Relaxed surfaces of CoNi3Si4 (P21/m)

Miller indices refer to the conventional cell with roughly a = 5.3 Å, b = 3.2 Å, c = 11.5 Å, beta = 90.1°. A slab's termination, or an adsorbate's site, needn't be the most stable one. Unless it was free, the lattice is the bulk crystal's, which may come from another functional.

A (012) slab with N added as an adsorbate (Co6NNi18Si24), relaxed in RPBE with the first 28 atoms held:
49
Lattice="5.2347 0 0 -0.0337 13.2526 0 0 0 21.6211" pbc="T T F"
Si 0.886 8.913 5.907
Si 0.891 2.27 6.036
Si 1.668 5.599 5.99
Si 1.679 12.249 6
Ni 2.638 3.614 6.625
Co 0.031 0.311 6.691
Ni -0.018 6.954 6.67
Ni 2.593 10.243 6.669
Co 0.082 4.242 6.846
Ni 2.576 0.934 6.918
Ni 2.542 7.566 6.898
Ni 0.053 10.868 6.876
Si 4.271 2.299 7.621
Si 3.608 5.569 7.551
Si 4.248 8.927 7.604
Si 3.609 12.225 7.598
Si 1.595 4.099 8.617
Si 0.927 0.834 8.681
Si 0.952 7.48 8.666
Si 1.621 10.768 8.678
Ni 5.192 5.491 9.394
Co 5.188 12.116 9.414
Ni 2.634 2.168 9.452
Ni 2.632 8.814 9.476
Ni 2.569 6.06 9.645
Co 0.013 2.758 9.707
Ni 0.009 9.383 9.727
Ni 2.567 12.706 9.669
Si 3.568 10.758 10.414
Si 4.314 0.806 10.472
Si 3.583 4.11 10.453
Si 4.228 7.394 10.493
Si 1.591 2.593 11.534
Si 0.979 5.941 11.542
Si 0.914 12.588 11.489
Si 1.621 9.272 11.564
Co 5.117 10.609 12.085
Ni 2.681 0.643 12.231
Ni 5.157 3.962 12.257
Ni 2.654 7.33 12.388
Ni 2.548 11.266 12.38
Co 5.225 1.241 12.536
Ni 2.61 4.593 12.478
Ni -0.017 7.908 12.473
Si 3.522 2.584 13.134
Si 4.34 5.926 13.207
Si 3.611 9.342 13.225
Si 4.286 12.54 13.196
N 4.065 10.935 13.878

A (012) slab with N added as an adsorbate (Co6NNi18Si24), relaxed in RPBE with the first 28 atoms held:
49
Lattice="5.2347 0 0 -0.0337 13.2526 0 0 0 21.6211" pbc="T T F"
Si 0.886 8.913 5.907
Si 0.891 2.27 6.036
Si 1.668 5.599 5.99
Si 1.679 12.249 6
Ni 2.638 3.614 6.625
Co 0.031 0.311 6.691
Ni -0.018 6.954 6.67
Ni 2.593 10.243 6.669
Co 0.082 4.242 6.846
Ni 2.576 0.934 6.918
Ni 2.542 7.566 6.898
Ni 0.053 10.868 6.876
Si 4.271 2.299 7.621
Si 3.608 5.569 7.551
Si 4.248 8.927 7.604
Si 3.609 12.225 7.598
Si 1.595 4.099 8.617
Si 0.927 0.834 8.681
Si 0.952 7.48 8.666
Si 1.621 10.768 8.678
Ni 5.192 5.491 9.394
Co 5.188 12.116 9.414
Ni 2.634 2.168 9.452
Ni 2.632 8.814 9.476
Ni 2.569 6.06 9.645
Co 0.013 2.758 9.707
Ni 0.009 9.383 9.727
Ni 2.567 12.706 9.669
Si 3.553 4.096 10.374
Si 4.296 0.783 10.457
Si 4.263 7.404 10.49
Si 3.612 10.772 10.515
Si 1.619 2.611 11.522
Si 0.923 5.945 11.496
Si 0.945 12.542 11.52
Si 1.565 9.228 11.593
Ni 5.156 3.957 12.141
Ni 2.672 7.251 12.235
Ni 2.646 0.69 12.34
Ni 2.567 4.629 12.347
Co 5.125 10.584 12.305
Co 5.214 1.27 12.433
Ni 2.56 11.205 12.518
Ni -0.009 7.811 12.578
Si 3.531 9.217 13.106
Si 4.317 12.561 13.084
Si 3.587 2.645 13.173
Si 4.268 5.871 13.362
N 3.933 4.229 13.892

A (012) slab with C added as an adsorbate (CCo16Ni48Si64), relaxed in RPBE with the first 64 atoms held:
129
Lattice="10.4694 0 0 -0.0337 13.2526 0 0 0 24.47" pbc="T T F"
Si 0.903 8.915 5.932
Si 6.138 8.915 5.932
Si 0.89 2.28 6.029
Si 6.124 2.28 6.029
Si 1.658 5.57 5.989
Si 6.893 5.57 5.989
Si 1.666 12.236 5.997
Si 6.901 12.236 5.997
Co 0.024 0.302 6.688
Co 5.259 0.302 6.688
Ni 2.638 3.609 6.653
Ni 7.873 3.609 6.653
Ni -0.014 6.939 6.674
Ni 5.221 6.939 6.674
Ni 2.6 10.242 6.696
Ni 7.834 10.242 6.696
Ni 2.571 0.938 6.888
Ni 7.805 0.938 6.888
Co 0.079 4.234 6.934
Co 5.314 4.234 6.934
Ni 2.54 7.557 6.906
Ni 7.775 7.557 6.906
Ni 0.044 10.868 6.903
Ni 5.279 10.868 6.903
Si 4.27 2.269 7.596
Si 9.504 2.269 7.596
Si 3.596 5.571 7.566
Si 8.831 5.571 7.566
Si 4.265 8.91 7.58
Si 9.5 8.91 7.58
Si 3.587 12.241 7.609
Si 8.822 12.241 7.609
Si 0.938 0.835 8.669
Si 6.173 0.835 8.669
Si 1.628 4.124 8.652
Si 6.863 4.124 8.652
Si 0.953 7.459 8.675
Si 6.187 7.459 8.675
Si 1.625 10.79 8.692
Si 6.86 10.79 8.692
Ni 2.652 2.16 9.425
Ni 7.887 2.16 9.425
Ni 5.18 5.49 9.406
Ni 10.415 5.49 9.406
Ni 2.646 8.816 9.4
Ni 7.881 8.816 9.4
Co 5.183 12.137 9.371
Co 10.418 12.137 9.371
Co 0.015 2.778 9.653
Co 5.25 2.778 9.653
Ni 2.581 6.062 9.694
Ni 7.816 6.062 9.694
Ni 0.013 9.375 9.715
Ni 5.248 9.375 9.715
Ni 2.572 12.703 9.726
Ni 7.806 12.703 9.726
Si 4.34 0.806 10.499
Si 9.574 0.806 10.499
Si 3.567 4.08 10.485
Si 8.802 4.08 10.485
Si 4.253 7.418 10.498
Si 9.488 7.418 10.498
Si 3.635 10.777 10.517
Si 8.869 10.777 10.517
Si 1.561 2.478 11.453
Si 6.799 2.478 11.452
Si 0.94 5.825 11.472
Si 6.177 5.836 11.471
Si 1.618 9.18 11.473
Si 6.872 9.184 11.488
Si 6.093 12.443 11.477
Si 0.864 12.457 11.475
Ni 2.634 0.563 12.246
Ni 7.858 0.553 12.247
Ni 5.182 3.883 12.248
Ni 10.427 3.88 12.28
Ni 2.612 7.182 12.257
Ni 7.861 7.189 12.266
Co 10.415 10.483 12.307
Co 5.194 10.475 12.351
Ni 2.553 11.103 12.547
Ni 7.784 11.101 12.547
Co 0.02 1.124 12.604
Co 5.249 1.124 12.606
Ni 2.552 4.448 12.577
Ni 7.786 4.44 12.571
Ni 0.023 7.754 12.563
Ni 5.268 7.754 12.552
Si 3.555 9.113 13.232
Si 3.579 2.479 13.291
Si 8.807 2.462 13.284
Si 4.229 5.8 13.314
Si 9.482 5.796 13.303
Si 8.811 9.128 13.298
Si 4.269 12.435 13.32
Si 9.496 12.425 13.303
Si 1.623 1.027 14.367
Si 6.847 1.006 14.369
Si 6.161 4.331 14.388
Si 0.96 4.369 14.426
Si 1.642 7.688 14.41
Si 6.834 7.69 14.388
Si 0.935 11.009 14.357
Si 6.135 11.013 14.413
Co 5.098 9.034 14.923
Co 10.368 9.026 14.996
Ni 5.157 2.365 15.093
Ni 10.396 2.401 15.067
Ni 7.887 5.706 15.051
Ni 2.647 12.33 15.076
Ni 7.869 12.319 15.09
Ni 2.66 5.734 15.202
Ni 2.589 9.668 15.212
Ni 2.608 3.016 15.295
Ni 7.835 3.016 15.281
Ni -0.013 6.342 15.287
Ni 5.212 6.303 15.292
Ni 7.806 9.669 15.273
Co 5.185 12.941 15.347
Co 10.419 12.959 15.283
Si 9.557 10.972 15.931
Si 3.521 1.012 16.002
Si 8.778 1.025 15.972
Si 9.527 4.363 16.032
Si 8.776 7.705 15.965
Si 4.325 4.328 16.052
Si 3.599 7.694 16.113
Si 4.284 11.027 16.134
C 4.085 9.335 16.684

A (012) slab with C added as an adsorbate (CCo16Ni48Si64), relaxed in RPBE with the first 64 atoms held:
129
Lattice="10.4694 0 0 -0.0337 13.2526 0 0 0 24.47" pbc="T T F"
Si 0.903 8.915 5.932
Si 6.138 8.915 5.932
Si 0.89 2.28 6.029
Si 6.124 2.28 6.029
Si 1.658 5.57 5.989
Si 6.893 5.57 5.989
Si 1.666 12.236 5.997
Si 6.901 12.236 5.997
Co 0.024 0.302 6.688
Co 5.259 0.302 6.688
Ni 2.638 3.609 6.653
Ni 7.873 3.609 6.653
Ni -0.014 6.939 6.674
Ni 5.221 6.939 6.674
Ni 2.6 10.242 6.696
Ni 7.834 10.242 6.696
Ni 2.571 0.938 6.888
Ni 7.805 0.938 6.888
Co 0.079 4.234 6.934
Co 5.314 4.234 6.934
Ni 2.54 7.557 6.906
Ni 7.775 7.557 6.906
Ni 0.044 10.868 6.903
Ni 5.279 10.868 6.903
Si 4.27 2.269 7.596
Si 9.504 2.269 7.596
Si 3.596 5.571 7.566
Si 8.831 5.571 7.566
Si 4.265 8.91 7.58
Si 9.5 8.91 7.58
Si 3.587 12.241 7.609
Si 8.822 12.241 7.609
Si 0.938 0.835 8.669
Si 6.173 0.835 8.669
Si 1.628 4.124 8.652
Si 6.863 4.124 8.652
Si 0.953 7.459 8.675
Si 6.187 7.459 8.675
Si 1.625 10.79 8.692
Si 6.86 10.79 8.692
Ni 2.652 2.16 9.425
Ni 7.887 2.16 9.425
Ni 5.18 5.49 9.406
Ni 10.415 5.49 9.406
Ni 2.646 8.816 9.4
Ni 7.881 8.816 9.4
Co 5.183 12.137 9.371
Co 10.418 12.137 9.371
Co 0.015 2.778 9.653
Co 5.25 2.778 9.653
Ni 2.581 6.062 9.694
Ni 7.816 6.062 9.694
Ni 0.013 9.375 9.715
Ni 5.248 9.375 9.715
Ni 2.572 12.703 9.726
Ni 7.806 12.703 9.726
Si 4.34 0.806 10.499
Si 9.574 0.806 10.499
Si 3.567 4.08 10.485
Si 8.802 4.08 10.485
Si 4.253 7.418 10.498
Si 9.488 7.418 10.498
Si 3.635 10.777 10.517
Si 8.869 10.777 10.517
Si 1.57 2.478 11.449
Si 6.805 2.462 11.453
Si 0.953 5.84 11.47
Si 6.193 5.832 11.458
Si 1.636 9.18 11.49
Si 6.863 9.185 11.494
Si 6.097 12.447 11.48
Si 0.854 12.452 11.47
Ni 2.635 0.553 12.224
Ni 10.419 3.876 12.241
Ni 7.862 0.551 12.271
Ni 5.194 3.866 12.25
Ni 2.616 7.202 12.306
Ni 7.858 7.198 12.26
Co 5.179 10.48 12.336
Co 10.427 10.479 12.327
Ni 2.546 11.114 12.529
Co 0.02 1.118 12.6
Co 5.258 1.127 12.631
Ni 2.545 4.435 12.568
Ni 7.79 4.429 12.559
Ni 0.026 7.766 12.561
Ni 5.243 7.767 12.559
Ni 7.787 11.099 12.552
Si 4.265 5.78 13.232
Si 3.583 2.458 13.287
Si 8.815 2.465 13.289
Si 9.483 5.793 13.266
Si 8.817 9.133 13.326
Si 3.554 9.156 13.342
Si 4.254 12.43 13.316
Si 9.507 12.417 13.319
Si 1.617 0.987 14.355
Si 6.838 1.031 14.409
Si 0.924 4.333 14.375
Si 6.155 4.329 14.389
Si 1.629 7.691 14.445
Si 6.845 7.717 14.371
Si 0.953 10.949 14.392
Si 6.165 10.996 14.389
Ni 2.656 5.679 14.982
Ni 7.889 5.7 14.997
Co 5.107 9.036 15.03
Ni 10.397 2.379 15.066
Co 10.358 9.005 15.06
Ni 2.629 12.285 15.114
Ni 7.869 12.322 15.095
Ni 5.161 2.417 15.213
Ni 5.24 6.331 15.193
Ni 2.588 2.979 15.258
Ni 7.84 3.025 15.28
Ni 10.434 6.327 15.25
Ni 7.799 9.647 15.323
Co 5.173 12.948 15.302
Co 10.423 12.934 15.304
Ni 2.564 9.599 15.426
Si 9.55 10.961 15.941
Si 3.512 0.995 15.971
Si 8.786 1.024 15.975
Si 9.529 4.364 16.035
Si 8.76 7.664 15.969
Si 4.325 10.961 15.969
Si 4.218 4.342 16.119
Si 3.605 7.683 16.14
C 3.861 6.004 16.714

A (012) slab with H2O added as an adsorbate (Co16H2Ni48OSi64), relaxed in r2SCAN with the first 64 atoms held:
131
Lattice="10.2467 0 0 -0.0324 13.0484 0 0 0 24.3821" pbc="T T F"
Si 0.884 8.813 5.932
Si 6.007 8.813 5.932
Si 0.871 2.274 6.032
Si 5.995 2.274 6.032
Si 1.624 5.515 5.988
Si 6.747 5.515 5.988
Si 1.632 12.086 5.994
Si 6.755 12.086 5.994
Co 0.021 0.332 6.69
Co 5.144 0.332 6.69
Ni 2.581 3.589 6.659
Ni 7.704 3.589 6.659
Ni -0.012 6.871 6.666
Ni 5.112 6.871 6.666
Ni 2.544 10.121 6.693
Ni 7.668 10.121 6.693
Ni 2.514 0.949 6.899
Ni 7.638 0.949 6.899
Co 0.076 4.2 6.919
Co 5.199 4.2 6.919
Ni 2.485 7.471 6.895
Ni 7.608 7.471 6.895
Ni 0.046 10.732 6.89
Ni 5.17 10.732 6.89
Si 4.182 2.267 7.592
Si 9.305 2.267 7.592
Si 3.519 5.52 7.556
Si 8.643 5.52 7.556
Si 4.175 8.805 7.571
Si 9.298 8.805 7.571
Si 3.509 12.078 7.599
Si 8.633 12.078 7.599
Si 0.914 0.84 8.649
Si 6.038 0.84 8.649
Si 1.59 4.071 8.626
Si 6.713 4.071 8.626
Si 0.93 7.352 8.645
Si 6.053 7.352 8.645
Si 1.588 10.631 8.663
Si 6.712 10.631 8.663
Co 5.073 11.964 9.34
Co 10.196 11.964 9.34
Ni 2.596 2.144 9.405
Ni 7.719 2.144 9.405
Ni 5.069 5.416 9.38
Ni 10.193 5.416 9.38
Ni 2.59 8.689 9.366
Ni 7.713 8.689 9.366
Co 0.016 2.743 9.638
Co 5.139 2.743 9.638
Ni 2.524 5.977 9.663
Ni 7.647 5.977 9.663
Ni 0.013 9.234 9.683
Ni 5.136 9.234 9.683
Ni 2.517 12.513 9.693
Ni 7.64 12.513 9.693
Si 4.248 0.801 10.466
Si 9.372 0.801 10.466
Si 3.487 4.028 10.455
Si 8.61 4.028 10.455
Si 4.163 7.311 10.462
Si 9.286 7.311 10.462
Si 3.555 10.616 10.473
Si 8.679 10.616 10.473
Si 1.535 2.432 11.409
Si 6.661 2.431 11.408
Si 0.928 5.739 11.423
Si 6.058 5.739 11.42
Si 1.602 9.021 11.426
Si 6.737 9.025 11.432
Si 0.845 12.255 11.417
Si 5.97 12.252 11.415
Ni 2.576 0.535 12.191
Ni 7.698 0.539 12.189
Ni 5.081 3.814 12.194
Ni 10.2 3.819 12.196
Ni 2.567 7.069 12.232
Ni 7.694 7.078 12.232
Co 5.084 10.307 12.24
Co 10.196 10.313 12.228
Co 0.018 1.089 12.544
Co 5.143 1.086 12.546
Ni 2.5 4.359 12.517
Ni 7.625 4.361 12.514
Ni 0.015 7.636 12.501
Ni 5.156 7.628 12.498
Ni 2.496 10.901 12.486
Ni 7.619 10.906 12.479
Si 3.506 2.418 13.221
Si 8.627 2.42 13.225
Si 4.171 5.689 13.232
Si 3.517 8.982 13.225
Si 4.18 12.209 13.234
Si 9.294 12.213 13.235
Si 9.281 5.699 13.251
Si 8.636 8.992 13.28
Si 1.578 0.972 14.284
Si 6.705 0.969 14.287
Si 0.902 4.238 14.31
Si 6.037 4.24 14.315
Si 1.557 7.526 14.323
Si 6.69 7.536 14.344
Si 0.884 10.785 14.282
Si 6.033 10.778 14.298
Ni 5.043 2.317 15.001
Ni 10.167 2.316 15.003
Ni 2.602 5.572 14.961
Ni 7.725 5.579 14.988
Co 10.145 8.848 15.01
Co 5.001 8.858 14.981
Ni 2.57 12.098 14.974
Ni 7.698 12.097 14.993
Ni 2.545 2.932 15.188
Ni 7.672 2.93 15.198
Ni 5.097 6.172 15.228
Ni 10.226 6.173 15.239
Ni 2.508 9.474 15.164
Ni 7.637 9.458 15.244
Co 5.066 12.716 15.196
Co 10.19 12.716 15.195
Si 3.452 0.962 15.887
Si 8.579 0.962 15.89
Si 3.462 7.53 15.852
Si 8.586 7.528 15.926
Si 4.209 10.771 15.855
Si 9.345 10.778 15.88
Si 4.204 4.242 15.961
Si 9.331 4.239 15.983
H 1.811 7.889 17.541
O 2.672 7.434 17.635
H 2.467 6.497 17.803

A (012) slab with NH3 added as an adsorbate (Co16H3NNi48Si64), relaxed in r2SCAN with the first 64 atoms held:
132
Lattice="10.2467 0 0 -0.0324 13.0484 0 0 0 24.3821" pbc="T T F"
Si 0.884 8.813 5.932
Si 6.007 8.813 5.932
Si 0.871 2.274 6.032
Si 5.995 2.274 6.032
Si 1.624 5.515 5.988
Si 6.747 5.515 5.988
Si 1.632 12.086 5.994
Si 6.755 12.086 5.994
Co 0.021 0.332 6.69
Co 5.144 0.332 6.69
Ni 2.581 3.589 6.659
Ni 7.704 3.589 6.659
Ni -0.012 6.871 6.666
Ni 5.112 6.871 6.666
Ni 2.544 10.121 6.693
Ni 7.668 10.121 6.693
Ni 2.514 0.949 6.899
Ni 7.638 0.949 6.899
Co 0.076 4.2 6.919
Co 5.199 4.2 6.919
Ni 2.485 7.471 6.895
Ni 7.608 7.471 6.895
Ni 0.046 10.732 6.89
Ni 5.17 10.732 6.89
Si 4.182 2.267 7.592
Si 9.305 2.267 7.592
Si 3.519 5.52 7.556
Si 8.643 5.52 7.556
Si 4.175 8.805 7.571
Si 9.298 8.805 7.571
Si 3.509 12.078 7.599
Si 8.633 12.078 7.599
Si 0.914 0.84 8.649
Si 6.038 0.84 8.649
Si 1.59 4.071 8.626
Si 6.713 4.071 8.626
Si 0.93 7.352 8.645
Si 6.053 7.352 8.645
Si 1.588 10.631 8.663
Si 6.712 10.631 8.663
Co 5.073 11.964 9.34
Co 10.196 11.964 9.34
Ni 2.596 2.144 9.405
Ni 7.719 2.144 9.405
Ni 5.069 5.416 9.38
Ni 10.193 5.416 9.38
Ni 2.59 8.689 9.366
Ni 7.713 8.689 9.366
Co 0.016 2.743 9.638
Co 5.139 2.743 9.638
Ni 2.524 5.977 9.663
Ni 7.647 5.977 9.663
Ni 0.013 9.234 9.683
Ni 5.136 9.234 9.683
Ni 2.517 12.513 9.693
Ni 7.64 12.513 9.693
Si 4.248 0.801 10.466
Si 9.372 0.801 10.466
Si 3.487 4.028 10.455
Si 8.61 4.028 10.455
Si 4.163 7.311 10.462
Si 9.286 7.311 10.462
Si 3.555 10.616 10.473
Si 8.679 10.616 10.473
Si 1.535 2.425 11.411
Si 6.665 2.425 11.41
Si 0.931 5.736 11.424
Si 6.062 5.745 11.415
Si 1.608 9.019 11.433
Si 6.734 9.023 11.428
Si 0.846 12.252 11.418
Si 5.973 12.252 11.413
Ni 2.578 0.535 12.214
Ni 7.7 0.533 12.206
Ni 5.088 3.825 12.17
Ni 10.199 3.815 12.195
Ni 2.569 7.07 12.23
Ni 7.693 7.075 12.224
Co 5.077 10.305 12.221
Co 10.199 10.304 12.232
Co 0.019 1.084 12.549
Co 5.15 1.084 12.543
Ni 2.504 4.355 12.52
Ni 7.619 4.351 12.518
Ni 0.02 7.627 12.506
Ni 5.147 7.631 12.502
Ni 2.497 10.901 12.481
Ni 7.619 10.899 12.478
Si 3.536 2.43 13.208
Si 8.628 2.416 13.238
Si 4.17 5.691 13.24
Si 9.274 5.69 13.246
Si 4.19 12.2 13.225
Si 9.302 12.202 13.233
Si 3.517 8.985 13.268
Si 8.631 8.982 13.266
Si 1.58 0.969 14.295
Si 6.684 0.975 14.308
Si 0.901 4.238 14.307
Si 6.021 4.207 14.316
Si 1.571 7.526 14.335
Si 6.691 7.516 14.335
Si 0.898 10.764 14.286
Si 6.017 10.768 14.287
Ni 2.573 12.084 14.946
Ni 10.173 2.31 15.021
Ni 2.605 5.57 14.977
Ni 7.718 5.56 14.992
Co 5.015 8.835 14.989
Co 10.135 8.839 14.982
Ni 7.695 12.093 14.964
Ni 5.023 2.301 15.086
Ni 2.549 2.935 15.149
Ni 7.671 2.917 15.213
Ni 5.1 6.157 15.225
Ni 10.223 6.169 15.22
Ni 2.513 9.454 15.231
Ni 7.63 9.452 15.227
Co 5.063 12.697 15.197
Co 10.193 12.708 15.197
Si 3.441 0.924 15.903
Si 8.581 0.947 15.893
Si 3.464 7.519 15.904
Si 8.582 7.52 15.902
Si 4.221 10.781 15.875
Si 9.337 10.775 15.862
Si 4.2 4.223 15.982
Si 9.331 4.231 15.979
H 1.666 1.004 17.6
N 2.679 0.907 17.697
H 2.876 0.022 18.162
H 3.028 1.675 18.267
